Relaxed structures: C2/m TaTe2(20-1) on Fm-3m Cu(110)

2 cells of TaTe2(20-1) on 8 of Cu(110), with [010] along [001]; the film is strained by +4.3% and −2.8% in the plane and +0.0% along its normal. The learned potential PET-MAD placed the film on the substrate, for up to three pairs of terminations. DFT then relaxed up to 6 Å on each side of the interface, with the rest of the substrate held and the rest of the film rigid, and the same atoms of each slab alone.

The interface (80 Cu, 12 Ta and 24 Te atoms), relaxed in r2SCAN+rVV10:
116
Lattice="0 3.5694 0 -20.1915 0 0 0 0 38.4" pbc="T T F"
Cu -18.926 1.783 7.235
Cu -16.402 1.783 7.235
Cu -13.878 1.783 7.235
Cu -11.354 1.783 7.235
Cu -8.83 1.783 7.235
Cu -6.306 1.783 7.235
Cu -3.782 1.783 7.235
Cu -1.258 1.783 7.235
Cu -20.188 3.568 8.371
Cu -17.663 3.568 8.371
Cu -15.14 3.568 8.371
Cu -12.616 3.568 8.371
Cu -10.092 3.568 8.371
Cu -7.568 3.568 8.371
Cu -5.044 3.568 8.371
Cu -2.52 3.568 8.371
Cu -18.925 1.785 9.668
Cu -16.401 1.785 9.668
Cu -13.877 1.785 9.668
Cu -11.353 1.785 9.668
Cu -8.829 1.785 9.668
Cu -6.305 1.785 9.668
Cu -3.781 1.785 9.668
Cu -1.257 1.785 9.668
Cu -17.666 0 10.903
Cu -15.142 0 10.903
Cu -12.618 0 10.903
Cu -10.094 0 10.903
Cu -7.57 0 10.903
Cu -5.047 0 10.903
Cu -2.523 0 10.903
Cu 0.001 0 10.903
Cu -18.93 1.785 12.141
Cu -16.406 1.785 12.141
Cu -13.882 1.785 12.141
Cu -11.358 1.785 12.141
Cu -8.834 1.785 12.141
Cu -6.31 1.785 12.141
Cu -3.786 1.785 12.141
Cu -1.262 1.785 12.141
Cu -12.623 0.001 13.398
Cu -10.093 0.003 13.398
Cu -7.573 0.004 13.415
Cu -5.057 0.004 13.4
Cu -20.189 3.566 13.398
Cu -17.669 3.566 13.415
Cu -15.153 3.565 13.4
Cu -2.527 3.569 13.398
Cu -13.891 1.777 14.634
Cu -11.363 1.794 14.635
Cu -3.795 1.793 14.633
Cu -1.267 1.775 14.635
Cu -18.928 1.781 14.652
Cu -16.417 1.776 14.656
Cu -8.832 1.789 14.652
Cu -6.322 1.794 14.655
Cu -12.629 0.004 15.893
Cu -10.099 0.012 15.888
Cu -7.58 0.008 15.948
Cu -5.064 0.019 15.893
Cu -17.676 3.562 15.948
Cu -15.16 3.551 15.894
Cu -2.534 3.566 15.893
Cu -0.003 3.558 15.889
Cu -13.887 1.783 17.144
Cu -11.367 1.783 17.142
Cu -3.792 1.787 17.144
Cu -1.271 1.786 17.143
Cu -18.936 1.762 17.182
Cu -16.432 1.761 17.195
Cu -8.841 1.809 17.182
Cu -6.336 1.809 17.195
Cu -15.154 0.001 18.318
Cu -10.102 0.015 18.322
Cu -2.536 0.01 18.346
Cu -12.631 3.56 18.345
Cu -5.058 3.569 18.317
Cu -0.007 3.555 18.323
Cu -7.604 0.077 18.457
Cu -17.699 3.494 18.456
Te -1.171 0.892 20.506
Te -11.267 2.688 20.507
Te -14.439 0.889 20.627
Te -4.343 2.691 20.628
Te -7.8 0.843 20.98
Te -17.896 2.737 20.98
Ta -19.563 0.919 22.527
Ta -12.17 0.893 22.476
Ta -5.204 0.899 22.5
Ta -15.3 2.681 22.499
Ta -9.467 2.661 22.527
Ta -2.073 2.688 22.475
Te -16.934 0.912 23.941
Te -6.838 2.668 23.941
Te -3.271 0.899 24.344
Te -13.368 2.681 24.345
Te -10.187 0.874 24.488
Te -0.091 2.706 24.488
Te -14.599 0.898 27.321
Te -7.67 0.901 27.337
Te -17.766 2.685 27.337
Te -4.503 2.683 27.321
Te -1.037 0.899 27.835
Te -11.133 2.684 27.835
Ta -18.596 0.897 29.239
Ta -5.46 0.895 29.247
Ta -15.556 2.68 29.247
Ta -8.5 2.682 29.239
Ta -12.769 0.894 29.302
Ta -2.674 2.679 29.302
Te -10.124 0.897 30.724
Te -0.028 2.682 30.724
Te -16.703 0.894 31.135
Te -6.607 2.679 31.135
Te -3.412 0.897 31.24
Te -13.508 2.682 31.24

The strained slab of C2/m TaTe2(20-1) alone (12 Ta and 24 Te atoms), relaxed in r2SCAN+rVV10:
36
Lattice="0 3.5694 0 -20.1915 0 0 0 0 24" pbc="T T F"
Te -14.477 0.899 6.652
Te -4.382 2.686 6.651
Te -1.177 0.901 6.764
Te -11.273 2.683 6.764
Te -7.79 0.898 7.191
Te -17.885 2.685 7.189
Ta -5.145 0.901 8.605
Ta -15.242 2.684 8.604
Ta -19.503 0.901 8.694
Ta -12.44 0.899 8.655
Ta -9.408 2.683 8.696
Ta -2.345 2.685 8.655
Te -16.855 0.899 10.09
Te -6.759 2.686 10.09
Te -10.259 0.898 10.58
Te -3.301 0.901 10.57
Te -13.398 2.683 10.569
Te -0.162 2.685 10.578
Te -14.734 0.901 13.414
Te -7.804 0.903 13.43
Te -17.9 2.688 13.43
Te -4.638 2.685 13.414
Te -1.172 0.901 13.928
Te -11.268 2.686 13.928
Ta -18.73 0.9 15.332
Ta -5.595 0.897 15.34
Ta -15.69 2.682 15.34
Ta -8.634 2.684 15.332
Ta -12.904 0.897 15.395
Ta -2.808 2.681 15.395
Te -10.258 0.9 16.817
Te -0.162 2.684 16.817
Te -16.838 0.897 17.228
Te -6.742 2.681 17.228
Te -3.546 0.899 17.333
Te -13.642 2.684 17.333
